Relaxed crystal structures

TaON (Pca21), relaxed in r2SCANh:
{"group": "Pca2_1", "cell": {"a": 5.113, "b": 4.865, "c": 4.985}, "sites": [["Ta", "4a", 0.0283, 0.2841, 0.25], ["O", "4a", 0.3723, 0.0661, 0.1324], ["N", "4a", 0.2327, 0.5394, 0.0038]]}

HfTaO3N (P21), relaxed in r2SCANh:
{"group": "P2_1", "cell": {"a": 5.035, "b": 5.081, "c": 5.267, "beta": 99.11}, "sites": [["Ta", "2a", 0.2123, 0.045, 0.0369], ["Hf", "2a", 0.7815, 0.9538, 0.4639], ["N", "2a", 0.9484, 0.2579, 0.2093], ["O", "2a", 0.0531, 0.7455, 0.271], ["O", "2a", 0.4253, 0.1499, 0.3945], ["O", "2a", 0.5584, 0.7971, 0.1021]]}

TiTaO3N (P21), relaxed in r2SCANh:
{"group": "P2_1", "cell": {"a": 4.887, "b": 4.961, "c": 5.1, "beta": 100.17}, "sites": [["Ta", "2a", 0.2147, 0.048, 0.04], ["Ti", "2a", 0.7835, 0.9448, 0.4697], ["N", "2a", 0.9501, 0.2588, 0.2246], ["O", "2a", 0.0567, 0.7434, 0.2777], ["O", "2a", 0.441, 0.1649, 0.4076], ["O", "2a", 0.5648, 0.8154, 0.106]]}

TiTaO3N (P21/c), relaxed in r2SCANh:
{"group": "P2_1/n", "cell": {"a": 9.781, "b": 4.957, "c": 5.095, "beta": 100.03}, "sites": [["Ta", "4e", 0.858, 0.0559, 0.2844], ["Ti", "4e", 0.6434, 0.9561, 0.7126], ["N", "4e", 0.7256, 0.2663, 0.4803], ["O", "4e", 0.7796, 0.7517, 0.5272], ["O", "4e", 0.9701, 0.1752, 0.6534], ["O", "4e", 0.533, 0.8284, 0.3513]]}

TiTaO3N (P212121), relaxed in r2SCANh:
{"group": "P2_12_12_1", "cell": {"a": 9.652, "b": 4.944, "c": 5.082}, "sites": [["Ta", "4a", 0.8559, 0.0472, 0.3444], ["Ti", "4a", 0.8593, 0.4557, 0.8435], ["N", "4a", 0.7764, 0.751, 0.0912], ["O", "4a", 0.7801, 0.7456, 0.5932], ["O", "4a", 0.9705, 0.158, 0.6709], ["O", "4a", 0.9671, 0.3197, 0.1633]]}

TiTaO3N (P21), relaxed in r2SCAN:
{"group": "P2_1", "cell": {"a": 4.909, "b": 4.973, "c": 5.092, "beta": 100.11}, "sites": [["Ta", "2a", 0.2122, 0.044, 0.0425], ["Ti", "2a", 0.7836, 0.9491, 0.4644], ["O", "2a", 0.9358, 0.2531, 0.2288], ["N", "2a", 0.05, 0.7382, 0.2689], ["O", "2a", 0.4285, 0.1777, 0.4036], ["O", "2a", 0.5619, 0.8387, 0.0869]]}

TiTaO3N (P212121), relaxed in r2SCAN:
{"group": "P2_12_12_1", "cell": {"a": 9.558, "b": 5.04, "c": 4.906}, "sites": [["Ta", "4a", 0.1122, 0.0498, 0.249], ["Ti", "4a", 0.1099, 0.4728, 0.7508], ["N", "4a", 0.9782, 0.2747, 0.5048], ["O", "4a", 0.0256, 0.752, 0.4963], ["O", "4a", 0.2104, 0.1238, 0.6454], ["O", "4a", 0.2152, 0.3749, 0.1293]]}

TiTaO3N (P21), relaxed in r2SCANh:
{"group": "P2_1", "cell": {"a": 4.647, "b": 5.004, "c": 5.605, "beta": 89.76}, "sites": [["Ta", "2a", 0.763, 0.25, 0.924], ["Ti", "2a", 0.2448, 0.2756, 0.4245], ["N", "2a", 0.0262, 0.4177, 0.1413], ["O", "2a", 0.4836, 0.0833, 0.1357], ["O", "2a", 0.477, 0.5844, 0.3769], ["O", "2a", 0.0265, 0.9238, 0.3694]]}

ZrTiTa4O8N4 (P-1), relaxed in r2SCANh:
{"group": "P-1", "cell": {"a": 4.97, "b": 7.182, "c": 11.353, "alpha": 73.35, "beta": 94.56, "gamma": 83.34}, "sites": [["Ta", "2i", 0.2068, 0.8223, 0.1074], ["Ta", "2i", 0.2072, 0.1563, 0.4459], ["Ti", "2i", 0.2218, 0.4923, 0.7769], ["Ta", "2i", 0.2093, 0.6256, 0.4134], ["Zr", "2i", 0.2225, 0.9567, 0.7492], ["Ta", "2i", 0.2107, 0.3002, 0.0745], ["N", "2i", 0.0554, 0.8966, 0.4222], ["O", "2i", 0.0524, 0.2371, 0.7585], ["N", "2i", 0.0419, 0.5632, 0.0922], ["O", "2i", 0.066, 0.241, 0.2598], ["N", "2i", 0.0547, 0.5688, 0.5966], ["N", "2i", 0.0494, 0.8992, 0.929], ["O", "2i", 0.435, 0.6303, 0.2761], ["O", "2i", 0.4462, 0.9583, 0.6045], ["O", "2i", 0.4434, 0.2865, 0.9427], ["O", "2i", 0.425, 0.0094, 0.1559], ["O", "2i", 0.437, 0.3426, 0.4925], ["O", "2i", 0.4376, 0.6637, 0.8262]]}

TiTa2O4N2 (P-1), relaxed in r2SCANh:
{"group": "P-1", "cell": {"a": 4.913, "b": 7.144, "c": 11.186, "alpha": 73.06, "beta": 94.58, "gamma": 83.03}, "sites": [["Ta", "2i", 0.2059, 0.8253, 0.1095], ["Ta", "2i", 0.2071, 0.1551, 0.4454], ["Ti", "2i", 0.225, 0.4948, 0.7782], ["Ta", "2i", 0.205, 0.6273, 0.4132], ["Ti", "2i", 0.2223, 0.956, 0.748], ["Ta", "2i", 0.2107, 0.2965, 0.0776], ["N", "2i", 0.0493, 0.9027, 0.4165], ["O", "2i", 0.0638, 0.2299, 0.7565], ["N", "2i", 0.0462, 0.5646, 0.0932], ["O", "2i", 0.0567, 0.2345, 0.2589], ["N", "2i", 0.0563, 0.572, 0.5966], ["N", "2i", 0.0545, 0.9033, 0.9244], ["O", "2i", 0.4297, 0.6256, 0.2754], ["O", "2i", 0.4384, 0.9548, 0.6084], ["O", "2i", 0.4433, 0.2873, 0.943], ["O", "2i", 0.4394, 0.0065, 0.1616], ["O", "2i", 0.4385, 0.34, 0.4941], ["O", "2i", 0.4329, 0.6744, 0.8232]]}
